Relaxed point defects in SbPt2Ni9 (P-3m1)

Each is one defect in a periodic cell, named by the atoms that it adds and removes. Nearby atoms may have rearranged, and its site needn't be the most stable one. Unless it was free, the lattice is the bulk crystal's, which may come from another functional.

One Pt vacancy (Ni72Pt15Sb8, net moment 49.5 μB), relaxed in r2SCAN:
95
Lattice="5.1567 8.9316 0 5.1567 -8.9316 0 0 -17.8633 -12.638" pbc="T T T"
Ni 5.157 -22.365 -12.579
Ni 3.874 -20.11 -12.63
Ni 6.439 -20.11 -12.63
Ni 2.569 -17.85 -12.63
Sb 5.157 -17.863 -12.622
Ni 7.744 -17.85 -12.63
Ni 1.258 -15.612 -12.579
Ni 3.852 -15.629 -12.63
Ni 6.462 -15.629 -12.63
Ni 9.055 -15.612 -12.579
Sb 2.561 -13.408 -12.622
Sb 7.753 -13.408 -12.622
Sb 5.157 -8.911 -12.622
Pt 2.582 -19.35 -10.56
Pt 7.731 -19.35 -10.56
Pt 5.157 -14.891 -10.56
Ni 3.907 -21.615 -10.506
Ni 6.407 -21.615 -10.506
Ni 5.157 -19.376 -10.502
Ni 1.283 -17.07 -10.506
Ni 3.847 -17.107 -10.502
Ni 6.467 -17.107 -10.502
Ni 9.03 -17.07 -10.506
Ni 2.533 -14.905 -10.506
Ni 7.78 -14.905 -10.506
Ni 3.872 -12.651 -10.508
Ni 6.441 -12.651 -10.508
Ni 5.157 -10.425 -10.508
Ni 1.235 -14.173 -8.54
Ni 9.078 -14.173 -8.54
Ni 3.866 -14.142 -8.46
Ni 6.448 -14.142 -8.46
Ni 2.577 -11.91 -8.46
Ni 7.736 -11.91 -8.46
Ni 3.868 -9.674 -8.46
Ni 6.445 -9.674 -8.46
Ni 5.157 -7.38 -8.54
Ni 3.857 -18.614 -8.449
Ni 6.456 -18.614 -8.449
Ni 5.157 -16.363 -8.449
Pt 5.157 -11.909 -8.404
Pt 2.592 -7.435 -8.408
Pt 7.721 -7.435 -8.408
Pt 5.157 -2.993 -8.408
Ni 3.863 -15.628 -6.324
Ni 6.45 -15.628 -6.324
Sb 2.569 -13.403 -6.339
Ni 5.157 -13.398 -6.322
Sb 7.745 -13.403 -6.339
Ni 1.289 -11.169 -6.324
Ni 3.867 -11.164 -6.322
Ni 6.446 -11.164 -6.322
Ni 9.024 -11.169 -6.324
Ni 2.583 -8.929 -6.324
Sb 5.157 -8.92 -6.339
Ni 7.731 -8.929 -6.324
Ni 3.878 -6.693 -6.33
Ni 6.436 -6.693 -6.33
Ni 5.157 -4.478 -6.33
Sb 5.157 0 -6.31
Pt 5.157 -14.887 -4.24
Pt 2.577 -10.42 -4.24
Ni 5.157 -10.432 -4.193
Pt 7.736 -10.42 -4.24
Ni 1.312 -8.174 -4.184
Ni 3.863 -8.181 -4.185
Ni 6.45 -8.181 -4.185
Ni 9.001 -8.174 -4.184
Ni 2.581 -5.961 -4.185
Pt 5.157 -5.954 -4.24
Ni 7.732 -5.961 -4.185
Ni 1.279 -3.716 -4.193
Ni 3.875 -3.721 -4.185
Ni 6.438 -3.721 -4.185
Ni 9.034 -3.716 -4.193
Ni 5.157 -1.515 -4.184
Ni 3.863 -9.678 -2.126
Ni 6.45 -9.678 -2.126
Ni 5.157 -7.419 -2.115
Ni 1.285 -5.212 -2.126
Ni 3.888 -5.222 -2.115
Ni 6.425 -5.222 -2.115
Ni 9.028 -5.212 -2.126
Ni 2.578 -2.973 -2.126
Pt 5.157 -2.97 -2.073
Ni 7.735 -2.973 -2.126
Ni 3.852 -0.753 -2.117
Ni 6.461 -0.753 -2.117
Pt 2.584 1.485 -2.073
Ni 5.157 1.506 -2.117
Pt 7.729 1.485 -2.073
Pt 5.157 5.954 -2.078
Ni 1.29 -2.232 0.001
Ni 5.157 4.465 0.001
Ni 3.867 6.699 0.001
